Relaxed structures from a DFT study of the 180° domain wall on (010) in polar orthorhombic (Pca21) Hf0.821Ti0.179O2

They can include metastable forms and reference structures, such as a clean host or a free molecule. Learned potentials proposed many of the starting structures, and made any amorphous part.

The alloy with the wall at one place (Hf46O112Ti10), relaxed in r2SCAN+rVV10:
168
Lattice="5.0043 5.2159 -0.0018 -5.0043 5.2159 0.0034 -0.018 0.0056 34.67" pbc="T T T"
O -1.162 1.359 0.233
O -3.658 6.46 0.243
O 1.341 6.451 0.213
O -1.167 6.552 0.163
Hf 0.119 7.985 1.129
Hf 0.136 2.767 1.182
Hf -2.367 5.035 1.157
Hf 2.627 5.042 1.183
O -3.049 3.275 2.098
O -0.517 9.763 2.079
O 2.028 3.222 2.209
O -0.5 4.555 2.223
O -0.606 1.923 2.838
O -3.039 5.894 2.849
O -0.588 7.122 2.841
O 1.864 5.868 2.862
Ti -2.28 7.522 3.705
Hf 0.102 0.189 3.8
Ti 0.147 5.38 3.813
Hf 2.584 7.649 3.829
O -1.3 8.949 4.706
O -1.225 3.764 4.842
O -3.724 4.017 4.753
O 1.178 4.147 4.79
O 1.414 1.479 5.076
O -1.107 6.325 5.064
O 3.857 6.372 5.159
O 1.332 6.641 5.152
Hf 0.089 2.76 6.121
Hf -2.422 5.05 6.105
Hf 2.506 5.051 6.114
Hf 0.013 7.969 6.074
O 1.88 3.286 7.068
O 1.827 8.522 7.07
O -0.693 9.693 7.086
O -0.627 4.537 7.22
O -3.233 5.921 7.742
O -0.656 7.065 7.75
O -0.72 1.893 7.764
O 1.756 5.875 7.833
Hf 0.009 0.154 8.747
Ti 0.023 5.403 8.745
Hf -2.436 7.623 8.761
Hf 2.462 7.655 8.775
O -1.246 3.774 9.728
O -3.745 4.009 9.71
O 1.245 4.045 9.718
O -1.206 8.945 9.791
O -1.211 6.309 9.981
O 1.289 1.41 10.128
O 3.752 6.407 10.102
O 1.201 6.661 10.169
Hf 0.004 2.781 11.04
Hf -2.468 5.047 11.041
Hf 2.52 5.045 11.056
Ti 0.065 8.042 11.108
O -0.659 4.519 12.038
O 1.771 8.51 12.025
O -0.583 9.759 11.968
O 1.854 3.282 12.153
O -0.673 7.195 12.601
O -0.694 1.918 12.738
O 1.854 5.896 12.747
O -3.089 5.949 12.772
Hf -0.002 0.185 13.69
Hf 0.035 5.408 13.699
Ti -2.484 7.648 13.653
Hf 2.505 7.647 13.717
O -1.23 3.83 14.643
O -1.298 9.018 14.562
O -3.757 4.028 14.652
O 1.29 4.091 14.721
O 1.292 1.478 14.985
O -1.247 6.477 14.987
O 3.737 6.397 15.106
O 1.256 6.639 15.068
Hf 0.056 2.817 15.986
Ti 2.517 5.035 15.998
Hf -2.483 5.081 15.964
Hf -0.039 8.027 15.955
O 1.916 3.344 16.938
O -0.664 4.579 16.941
O 4.294 4.587 16.897
O -3.193 3.342 16.974
O 1.914 5.879 17.59
O -0.603 2.001 17.737
O -3.166 5.929 17.681
O -0.634 7.177 17.707
Hf -0.006 0.192 18.625
Hf 0.022 5.4 18.64
Hf 2.517 7.678 18.625
Hf -2.489 7.669 18.659
O 1.227 3.872 19.577
O -1.283 3.994 19.58
O 3.731 3.986 19.585
O 1.215 9.101 19.639
O 1.258 1.368 20.045
O -1.233 6.471 20.039
O 3.761 6.466 20.026
O 1.27 6.588 19.981
Hf -0.038 2.787 20.955
Hf -2.534 5.064 20.97
Hf 2.485 5.052 20.962
Hf -0.029 8.004 20.971
O -1.902 3.273 21.899
O 3.102 3.258 21.892
O 0.635 4.541 21.92
O 0.575 9.795 22.053
O 0.571 1.909 22.695
O -1.857 5.89 22.677
O 3.187 5.865 22.695
O 0.656 7.141 22.655
Ti -0.078 0.224 23.594
Hf -0.016 5.389 23.642
Hf -2.549 7.647 23.624
Hf 2.483 7.663 23.65
O 1.242 3.815 24.583
O -1.267 3.999 24.57
O 3.767 4.051 24.584
O 1.231 9.026 24.641
O -3.823 6.381 24.934
O -1.265 1.403 24.98
O 1.234 6.429 24.99
O -1.29 6.63 24.998
Hf -2.541 5.055 25.92
Hf 0.006 2.761 25.954
Hf 2.518 5.071 25.973
Hf -0.025 8.008 25.961
O -1.791 3.328 26.913
O 0.661 4.547 26.888
O -4.359 4.561 27.019
O -1.889 8.471 26.989
O -1.815 5.938 27.595
O 3.312 5.912 27.618
O 0.775 7.14 27.59
O 0.75 1.891 27.654
Ti -2.525 7.552 28.517
Ti 0.08 0.174 28.611
Hf 0.002 5.427 28.576
Hf 2.57 7.665 28.593
O 1.384 3.763 29.467
O -3.655 3.853 29.522
O 3.921 4.131 29.501
O -1.201 4.078 29.589
O -1.257 6.739 29.813
O -1.169 1.423 29.919
O -3.684 6.345 29.914
O 1.285 6.437 29.933
Hf 0.085 2.793 30.836
Hf 2.593 5.052 30.814
Hf 0.048 8.033 30.814
Ti -2.507 5.001 30.889
O -1.817 3.327 31.801
O 0.757 4.538 31.81
O -4.213 4.573 31.814
O -1.761 8.532 31.813
O -1.82 5.874 32.429
O 0.692 1.971 32.589
O 3.223 5.906 32.556
O 0.685 7.175 32.57
Hf 0.056 0.187 33.523
Hf 0.067 5.386 33.489
Hf -2.448 7.656 33.49
Hf 2.554 7.66 33.504
O -3.639 3.978 34.447
O -1.146 9.064 34.444
O -1.125 3.861 34.485
O 1.374 3.965 34.496

The alloy with the wall at one place (Hf46O112Ti10), relaxed in r2SCAN+rVV10:
168
Lattice="5.0043 5.2159 -0.0026 -5.0043 5.2159 -0.0016 -0.0035 -0.0139 34.6712" pbc="T T T"
O -1.234 1.363 0.185
O -3.729 6.466 0.22
O 1.276 6.461 0.221
O -1.219 6.583 0.22
Hf 0.06 2.788 1.139
Hf -2.439 5.046 1.147
Hf 2.564 5.06 1.155
Hf 0.083 7.994 1.16
O -3.049 3.245 2.071
O 1.922 3.281 2.105
O -0.592 4.539 2.115
O -0.546 9.787 2.235
O -0.546 1.898 2.87
O -3.146 5.869 2.88
O 1.897 5.879 2.863
O -0.602 7.148 2.862
Ti 0.113 0.217 3.768
Hf 0.072 5.385 3.835
Hf 2.579 7.637 3.809
Hf -2.43 7.665 3.833
O -3.75 4.043 4.71
O -1.202 3.811 4.762
O 1.318 4.008 4.825
O -1.202 9.013 4.854
O 3.862 6.374 5.122
O 1.312 1.401 5.163
O -1.188 6.414 5.179
O 1.327 6.629 5.185
Hf 0.057 2.762 6.134
Hf -2.495 5.052 6.093
Hf 2.595 5.058 6.165
Hf 0.035 7.988 6.165
O -3.144 3.301 7.07
O -0.676 4.511 7.085
O 1.896 3.261 7.2
O -0.571 9.792 7.222
O -0.692 1.894 7.788
O -3.216 5.927 7.803
O 1.752 5.914 7.775
O -0.77 7.15 7.837
Ti 0.134 0.278 8.704
Hf -0.079 5.385 8.79
Ti -2.511 7.643 8.788
Hf 2.498 7.626 8.756
O -1.339 3.821 9.71
O 1.181 4.008 9.7
O -3.847 4.126 9.728
O -1.387 8.894 9.728
O 1.27 1.472 10.024
O 3.802 6.353 10.045
O 1.234 6.621 10.115
O -1.334 6.364 10.172
Hf -0.035 2.775 11.017
Hf 2.486 5.011 11.003
Hf -0.042 8.001 11.036
Ti -2.537 5.023 11.055
O -3.14 3.314 11.949
O 1.747 3.307 12.05
O 4.275 4.508 12.024
O -0.761 4.556 11.985
O -3.172 5.862 12.619
O -0.679 1.921 12.75
O 1.814 5.88 12.745
O -0.66 7.175 12.794
Hf -0.044 0.151 13.702
Hf -0.033 5.371 13.681
Hf -2.534 7.642 13.692
Hf 2.474 7.638 13.675
O -1.313 3.953 14.634
O 1.18 9.055 14.602
O 1.175 3.839 14.711
O 3.664 3.953 14.69
O 1.226 1.331 15.025
O -1.285 6.441 15.084
O 3.724 6.445 15.083
O 1.223 6.562 15.102
Hf -0.064 2.751 16.038
Hf -2.559 5.016 15.994
Hf 2.418 5.04 16.047
Hf -0.074 7.972 16.007
O 0.605 9.738 16.936
O -1.921 3.251 16.95
O 3.052 3.235 17.081
O 0.526 4.577 17.085
O 0.702 1.933 17.717
O -1.874 5.89 17.723
O 3.173 5.883 17.691
O 0.591 7.126 17.716
Ti -0.183 5.491 18.561
Hf -0.004 0.145 18.678
Ti -2.574 7.638 18.681
Hf 2.459 7.602 18.662
O 3.781 4.005 19.628
O -1.144 4.065 19.572
O 1.286 9.004 19.609
O 1.369 3.636 19.698
O 1.144 6.303 19.944
O -1.335 6.674 19.938
O -1.29 1.385 20.018
O -3.771 6.356 20.011
Hf 2.478 5.004 20.948
Hf -0.012 7.954 20.945
Hf 0.023 2.722 20.981
Hf -2.445 5.036 20.962
O -1.825 3.243 21.881
O -4.239 4.451 21.973
O 0.666 4.503 22.049
O -1.766 8.506 21.975
O 0.771 1.852 22.633
O 3.247 5.862 22.624
O 0.692 7.042 22.622
O -1.684 5.869 22.665
Hf 0.02 0.113 23.618
Ti 0.039 5.378 23.584
Hf 2.497 7.606 23.585
Hf -2.417 7.611 23.658
O -1.188 4.038 24.503
O 1.3 3.767 24.562
O 1.259 8.917 24.639
O -1.202 9.166 24.649
O 1.25 6.32 24.872
O -1.241 1.383 24.958
O -3.714 6.37 24.955
O -1.166 6.629 25.061
Hf 0.033 2.768 25.881
Hf -2.461 5.012 25.916
Hf 2.503 5.021 25.902
Ti 0.035 7.983 25.937
O 0.632 9.682 26.847
O -1.766 3.283 26.877
O 0.685 4.522 26.864
O -1.795 8.441 27.02
O 0.697 7.132 27.457
O 0.764 1.916 27.592
O -1.886 5.876 27.648
O 3.205 5.895 27.575
Hf 0.024 5.38 28.546
Ti -2.525 7.593 28.482
Hf 0.005 0.154 28.562
Hf 2.536 7.629 28.559
O 1.347 3.781 29.45
O -1.203 3.995 29.492
O 1.255 9.01 29.473
O 3.754 4.098 29.622
O -1.261 6.674 29.833
O -1.234 1.406 29.91
O -3.734 6.424 29.909
O 1.288 6.383 29.905
Hf 0.074 2.771 30.815
Hf -2.48 5.045 30.825
Ti 2.513 5.001 30.845
Hf -0.033 8.011 30.845
O -1.792 3.293 31.808
O 3.136 3.326 31.824
O -4.291 4.536 31.811
O 0.735 4.563 31.755
O 3.131 5.845 32.453
O -1.806 5.904 32.529
O 0.663 1.938 32.581
O 0.638 7.178 32.583
Hf 0.014 0.155 33.493
Hf 0.033 5.373 33.484
Hf -2.48 7.64 33.524
Hf 2.517 7.639 33.468
O -1.192 3.856 34.435
O -3.694 3.972 34.441
O 1.314 3.969 34.448
O -1.182 9.08 34.502

The alloy with the wall at one place (Hf46O112Ti10), relaxed in r2SCAN+rVV10:
168
Lattice="5.0043 5.2159 0 -5.0043 5.2159 0 -0.0071 -0.0279 34.6712" pbc="T T T"
O -1.223 1.363 0.192
O -3.718 6.465 0.228
O 1.287 6.46 0.228
O -1.208 6.582 0.227
Hf 0.07 2.787 1.147
Hf -2.428 5.045 1.155
Hf 2.575 5.059 1.162
Hf 0.094 7.993 1.168
O -3.033 3.24 2.078
O 1.937 3.277 2.108
O -0.579 4.537 2.123
O -0.527 9.79 2.235
O -0.532 1.895 2.884
O -3.133 5.866 2.89
O 1.912 5.877 2.878
O -0.59 7.146 2.87
Ti 0.112 0.21 3.78
Hf 0.081 5.382 3.845
Hf 2.591 7.638 3.824
Hf -2.428 7.657 3.841
O -3.731 4.034 4.707
O -1.187 3.818 4.772
O 1.327 3.989 4.82
O -1.182 9.039 4.826
O 3.869 6.39 5.147
O 1.32 1.381 5.181
O -1.178 6.431 5.191
O 1.335 6.611 5.199
Hf -2.474 5.049 6.104
Hf 0.057 8.008 6.147
Hf 0.072 2.749 6.154
Hf 2.607 5.047 6.159
O -3.073 3.27 7.03
O -0.61 4.524 7.078
O 1.964 3.237 7.152
O -0.505 9.818 7.168
O -3.148 5.922 7.849
O 1.833 5.902 7.823
O -0.717 7.165 7.846
O -0.611 1.894 7.864
Ti -2.558 7.522 8.736
Ti -0.007 0.174 8.807
Hf -0.033 5.417 8.781
Hf 2.516 7.658 8.775
O 1.238 3.771 9.639
O 3.738 4.006 9.624
O 1.213 9.137 9.62
O -1.308 4.01 9.708
O 1.244 1.306 10.11
O 3.762 6.433 10.099
O -1.339 6.466 10.13
O 1.23 6.598 10.131
Hf -0.051 2.768 10.992
Ti -2.559 5.041 11.02
Hf 2.456 5.005 10.974
Hf -0.057 8.055 10.977
O -1.976 3.312 11.917
O -4.364 4.583 11.948
O 3.123 3.302 12
O 0.605 4.53 11.965
O -2.001 5.853 12.63
O 3.054 5.89 12.715
O 0.521 7.165 12.732
O 0.522 1.965 12.755
Hf -0.107 5.382 13.645
Hf 2.392 7.66 13.644
Hf -0.114 0.159 13.665
Hf -2.635 7.656 13.665
O -1.362 3.999 14.61
O 1.133 9.031 14.63
O 1.134 3.819 14.694
O 3.627 4.001 14.695
O 1.136 1.196 15.038
O -1.377 6.606 14.995
O 3.641 6.613 15.041
O 1.132 6.416 15.051
Hf -0.1 2.749 16.035
Hf -2.596 5.038 15.981
Hf 2.39 5.061 16.036
Hf -0.112 7.975 16
O -1.913 3.288 16.959
O 0.617 9.716 16.965
O 3.059 3.263 17.089
O 0.539 4.566 17.091
O 3.206 5.913 17.65
O 0.722 1.932 17.696
O -1.838 5.922 17.672
O 0.627 7.113 17.672
Ti -0.179 5.493 18.547
Hf 2.454 7.614 18.648
Hf -0.006 0.152 18.671
Ti -2.579 7.65 18.669
O 3.781 4.025 19.631
O -1.143 4.084 19.567
O 1.286 9.002 19.613
O 1.37 3.638 19.697
O 1.139 6.304 19.925
O -1.338 6.688 19.916
O -1.297 1.402 20.003
O -3.773 6.358 20.004
Hf 2.474 5.016 20.945
Hf -0.016 7.96 20.941
Hf 0.021 2.727 20.977
Hf -2.445 5.045 20.957
O -1.817 3.254 21.88
O -4.232 4.454 21.973
O 0.67 4.508 22.047
O -1.763 8.516 21.975
O 0.777 1.857 22.625
O 3.256 5.873 22.618
O 0.702 7.046 22.611
O -1.676 5.88 22.656
Hf 0.023 0.119 23.614
Ti 0.042 5.383 23.581
Hf 2.5 7.614 23.583
Hf -2.415 7.618 23.656
O -1.186 4.047 24.501
O 1.303 3.769 24.562
O 3.805 3.959 24.649
O 1.262 8.92 24.643
O 1.254 6.322 24.863
O -1.239 1.391 24.954
O -3.711 6.373 24.952
O -1.163 6.638 25.058
Hf 0.037 2.772 25.881
Hf -2.458 5.018 25.916
Hf 2.505 5.028 25.901
Ti 0.037 7.989 25.939
O -1.76 3.29 26.878
O 0.692 4.525 26.865
O 0.64 9.686 26.852
O -1.787 8.447 27.023
O 0.706 7.134 27.454
O 0.774 1.919 27.591
O -1.877 5.88 27.647
O 3.214 5.9 27.576
Hf 0.031 5.383 28.548
Ti -2.518 7.596 28.483
Hf 0.012 0.157 28.564
Hf 2.542 7.634 28.563
O 1.353 3.782 29.453
O -1.197 3.999 29.496
O 1.261 9.012 29.479
O 3.761 4.103 29.627
O -1.254 6.677 29.834
O -1.226 1.411 29.91
O -3.727 6.425 29.913
O 1.296 6.385 29.906
Hf 0.082 2.772 30.819
Hf -2.472 5.048 30.83
Hf -0.026 8.013 30.85
Ti 2.52 5.003 30.851
O -1.783 3.295 31.813
O 3.145 3.327 31.829
O -4.281 4.537 31.817
O 0.744 4.564 31.76
O 3.142 5.847 32.46
O -1.795 5.906 32.533
O 0.673 1.938 32.585
O 0.649 7.179 32.588
Hf 0.025 0.155 33.5
Hf 0.043 5.374 33.491
Hf -2.47 7.64 33.532
Hf 2.527 7.641 33.476
O -1.185 3.842 34.443
O -3.687 3.957 34.448
O 1.32 3.954 34.455
O -1.176 9.066 34.508

The alloy with the wall at one place (Hf46O112Ti10), relaxed in r2SCAN+rVV10:
168
Lattice="5.0043 5.2159 0 -5.0043 5.2159 0 -0.0071 -0.0279 34.6712" pbc="T T T"
O -1.167 1.36 0.175
O -3.662 6.463 0.212
O 1.342 6.458 0.211
O -1.152 6.581 0.21
Hf 0.129 2.786 1.13
Hf -2.369 5.043 1.138
Hf 2.634 5.056 1.145
Hf 0.153 7.992 1.151
O -2.976 3.241 2.062
O 1.995 3.279 2.098
O -0.52 4.537 2.108
O -0.472 9.784 2.231
O -0.467 1.894 2.86
O -3.068 5.868 2.871
O 1.977 5.879 2.856
O -0.523 7.142 2.853
Ti 0.196 0.212 3.76
Hf 0.158 5.381 3.828
Hf 2.664 7.636 3.803
Hf -2.344 7.663 3.828
O -3.661 4.041 4.704
O -1.112 3.806 4.758
O 1.409 4.008 4.822
O -1.112 9.007 4.852
O -1.052 1.154 5.115
O -1.098 6.41 5.172
O -3.601 6.614 5.157
O 1.417 6.626 5.178
Hf 0.151 2.76 6.129
Hf -2.402 5.047 6.087
Hf 2.691 5.056 6.162
Hf 0.129 7.985 6.162
O -3.05 3.297 7.067
O -0.586 4.505 7.088
O 1.989 3.261 7.203
O -0.474 9.788 7.224
O -0.591 1.887 7.779
O -3.113 5.923 7.796
O 1.851 5.913 7.771
O -0.671 7.143 7.834
Ti 0.249 0.272 8.703
Hf 0.031 5.378 8.789
Ti -2.398 7.639 8.783
Hf 2.613 7.625 8.751
O -1.225 3.804 9.727
O 1.289 4.024 9.723
O -3.736 4.133 9.735
O -1.281 8.875 9.74
O -1.083 1.123 10.042
O 1.383 1.487 10.009
O 1.353 6.631 10.106
O -1.216 6.341 10.177
Hf 0.084 2.767 11.024
Hf 2.605 5.016 11.009
Hf 0.074 7.99 11.039
Ti -2.419 5.012 11.072
O -3.06 3.324 11.98
O -0.687 4.52 12.041
O -0.631 9.704 12.046
O 1.839 3.323 12.085
O -3.066 5.878 12.601
O -0.567 1.896 12.738
O 1.931 5.904 12.728
O -0.543 7.133 12.771
Hf 0.11 0.136 13.698
Hf 0.138 5.35 13.695
Hf -2.362 7.647 13.689
Hf 2.63 7.656 13.689
O -1.101 3.792 14.731
O -3.608 3.996 14.652
O 1.396 3.99 14.746
O -1.122 9.013 14.675
O -3.605 6.587 15.039
O -1.112 1.194 15.081
O -1.106 6.395 15.085
O 1.398 6.6 15.075
Hf -2.365 5.035 16.048
Hf 0.13 7.958 16.04
Hf 0.156 2.741 16.059
Hf 2.642 5.041 16.071
O -3.023 3.269 16.987
O -0.489 9.75 16.961
O 2.049 3.206 17.083
O -0.477 4.549 17.072
O -0.604 1.894 17.724
O -3.046 5.926 17.748
O 1.852 5.858 17.751
O -0.567 7.095 17.767
Ti 0.022 5.448 18.64
Hf 0.106 0.151 18.698
Ti -2.455 7.61 18.701
Hf 2.577 7.605 18.707
O -1.23 9.126 19.543
O 1.307 3.787 19.592
O -1.162 4.013 19.571
O 1.308 9.039 19.596
O -1.197 6.452 19.982
O 1.281 6.506 20.039
O -3.651 6.573 20.02
O -1.171 1.204 20.057
Hf 2.514 4.985 20.924
Hf 0.014 7.953 20.932
Hf 0.052 2.773 20.962
Hf -2.426 5.023 20.959
O -1.852 3.204 21.847
O -4.296 4.493 21.914
O -1.82 8.453 21.903
O 0.644 4.542 22.011
O 0.723 1.881 22.646
O -1.735 5.834 22.699
O 3.192 5.821 22.659
O 0.628 7.079 22.673
Hf 0.024 0.127 23.61
Ti 0.04 5.397 23.59
Hf -2.416 7.607 23.644
Hf 2.506 7.594 23.588
O 1.313 3.791 24.535
O -1.172 4.019 24.49
O 1.277 8.94 24.609
O -1.186 9.147 24.622
O 1.261 6.345 24.895
O -1.223 1.372 24.956
O -3.698 6.387 24.951
O -1.152 6.615 25.047
Hf 0.055 2.773 25.865
Hf -2.444 5.01 25.898
Hf 2.53 5.013 25.89
Ti 0.064 7.971 25.917
O 0.651 9.677 26.827
O -1.747 3.281 26.86
O 0.711 4.519 26.85
O -1.775 8.435 26.999
O 0.717 7.135 27.451
O 0.786 1.916 27.58
O -1.863 5.868 27.635
O 3.229 5.887 27.569
Hf 0.04 0.15 28.547
Hf 0.059 5.38 28.535
Ti -2.496 7.584 28.466
Hf 2.571 7.625 28.551
O 1.387 3.778 29.436
O -1.163 3.991 29.479
O 1.295 9.01 29.461
O 3.796 4.095 29.611
O -1.222 6.671 29.819
O -1.194 1.403 29.898
O -3.694 6.42 29.896
O 1.327 6.381 29.894
Hf 0.119 2.767 30.803
Hf -2.435 5.044 30.814
Ti 2.56 4.999 30.836
Hf 0.012 8.007 30.834
O 0.788 4.559 31.744
O -1.741 3.293 31.797
O 3.187 3.325 31.814
O -4.241 4.532 31.799
O 3.188 5.842 32.446
O -1.747 5.901 32.517
O 0.721 1.935 32.569
O 0.695 7.178 32.572
Hf 0.076 0.153 33.485
Hf 0.095 5.372 33.475
Hf -2.418 7.636 33.517
Hf 2.578 7.637 33.461
O -1.13 3.838 34.426
O -3.632 3.957 34.431
O 1.376 3.953 34.438
O -1.12 9.063 34.494

The alloy with the wall at one place (Hf46O112Ti10), relaxed in r2SCAN+rVV10:
168
Lattice="5.0043 5.2159 0 -5.0043 5.2159 0 -0.0071 -0.0279 34.6712" pbc="T T T"
O -1.196 1.362 0.178
O -3.69 6.464 0.212
O 1.314 6.458 0.212
O -1.181 6.583 0.213
Hf 0.103 2.787 1.127
Hf -2.395 5.043 1.134
Hf 2.607 5.057 1.141
Hf 0.127 7.993 1.149
O -2.998 3.24 2.06
O 1.972 3.278 2.098
O -0.543 4.538 2.106
O -0.493 9.784 2.229
O -0.485 1.894 2.86
O -3.088 5.868 2.87
O 1.959 5.879 2.855
O -0.54 7.142 2.852
Ti 0.18 0.213 3.755
Hf 0.142 5.38 3.824
Hf 2.647 7.636 3.799
Hf -2.36 7.663 3.825
O -3.675 4.039 4.702
O -1.125 3.805 4.755
O 1.395 4.007 4.819
O -1.126 9.006 4.85
O -1.065 1.154 5.114
O -1.11 6.409 5.17
O -3.614 6.613 5.157
O 1.404 6.624 5.176
Hf 0.14 2.759 6.124
Hf -2.413 5.045 6.081
Hf 2.68 5.054 6.156
Hf 0.119 7.983 6.158
O -3.058 3.294 7.065
O -0.593 4.504 7.085
O 1.982 3.258 7.2
O -0.481 9.786 7.221
O -0.592 1.887 7.777
O -3.116 5.921 7.793
O 1.851 5.911 7.769
O -0.673 7.14 7.833
Ti 0.248 0.269 8.696
Hf 2.613 7.624 8.746
Hf 0.032 5.374 8.785
Ti -2.398 7.637 8.777
O -1.223 3.8 9.726
O 1.29 4.023 9.722
O -3.734 4.131 9.732
O -1.28 8.869 9.739
O -1.079 1.118 10.038
O 1.387 1.485 10.006
O 1.357 6.628 10.102
O -1.211 6.334 10.176
Hf 0.088 2.764 11.02
Hf 2.611 5.012 11.004
Hf 0.079 7.985 11.035
Ti -2.416 5.01 11.065
O -3.058 3.321 11.979
O -0.688 4.509 12.047
O -0.629 9.695 12.046
O 1.838 3.325 12.091
O -3.058 5.878 12.592
O -0.556 1.887 12.729
O 1.943 5.903 12.721
O -0.532 7.124 12.764
Hf 0.129 0.13 13.69
Hf 0.16 5.341 13.687
Hf -2.345 7.643 13.684
Hf 2.649 7.653 13.68
O -1.077 3.771 14.746
O -3.587 3.996 14.652
O -1.102 9.001 14.676
O 1.415 3.995 14.758
O -3.583 6.589 15.031
O -1.089 1.177 15.07
O -1.083 6.374 15.073
O 1.419 6.607 15.064
Hf -2.34 5.018 16.042
Hf 0.146 7.95 16.031
Hf 0.176 2.727 16.067
Hf 2.659 5.049 16.072
O -3.055 3.277 17.011
O -0.515 9.724 16.988
O 2.038 3.213 17.116
O -0.501 4.511 17.142
O -0.63 1.871 17.692
O -3.065 5.905 17.699
O 1.839 5.868 17.727
O -0.602 7.085 17.728
Ti -2.276 7.527 18.593
Hf 0.124 0.156 18.687
Ti 0.147 5.345 18.7
Hf 2.6 7.626 18.716
O -3.687 3.985 19.642
O 1.242 4.097 19.644
O -1.243 8.935 19.587
O -1.177 3.763 19.7
O -1.117 1.155 20.05
O -1.081 6.323 19.971
O -3.564 6.647 19.969
O 1.361 6.597 20.043
Hf 0.143 2.756 20.984
Hf -2.377 5.024 20.985
Hf 2.56 5.012 20.984
Hf 0.062 7.944 20.963
O 1.987 3.221 21.908
O -3.078 3.251 21.927
O -0.591 9.692 21.947
O -0.511 4.548 22.046
O -0.595 1.893 22.673
O 1.857 5.827 22.729
O -3.099 5.851 22.689
O -0.561 7.056 22.701
Hf 0.066 0.132 23.646
Ti 0.042 5.406 23.624
Hf 2.547 7.604 23.632
Hf -2.403 7.618 23.662
O 1.272 3.86 24.501
O -1.205 4.009 24.513
O 1.274 9.01 24.577
O -1.191 9.106 24.636
O 3.803 6.43 24.993
O -1.136 6.457 25.033
O -3.683 6.565 25.002
O 1.274 6.581 25.019
Hf 0.024 2.8 25.874
Hf -2.474 5.021 25.904
Hf 2.511 5.004 25.903
Ti 0.091 7.962 25.905
O -1.816 3.262 26.843
O 0.648 4.549 26.834
O 0.602 9.688 26.807
O -1.871 8.427 26.982
O 0.635 7.169 27.515
O 0.701 1.938 27.613
O 3.157 5.873 27.599
O -1.928 5.867 27.656
Hf -0.001 0.154 28.549
Hf 0.018 5.395 28.546
Ti -2.544 7.591 28.474
Hf 2.529 7.624 28.562
O 1.347 3.793 29.438
O -1.201 3.985 29.474
O 1.26 9.024 29.464
O 3.755 4.081 29.598
O -1.262 6.664 29.835
O -1.234 1.39 29.913
O -3.734 6.427 29.903
O 1.289 6.391 29.912
Hf 0.081 2.77 30.804
Hf -2.471 5.048 30.813
Ti 2.529 5 30.834
Hf -0.021 8.009 30.833
O 0.75 4.56 31.745
O -1.78 3.293 31.794
O 3.151 3.328 31.811
O -4.28 4.536 31.798
O 3.15 5.842 32.453
O -1.786 5.899 32.523
O 0.685 1.94 32.572
O 0.657 7.183 32.577
Hf 0.045 0.156 33.485
Hf 0.063 5.374 33.474
Hf -2.449 7.637 33.516
Hf 2.547 7.637 33.461
O -1.159 3.839 34.424
O -3.661 3.959 34.431
O 1.347 3.954 34.438
O -1.148 9.063 34.492
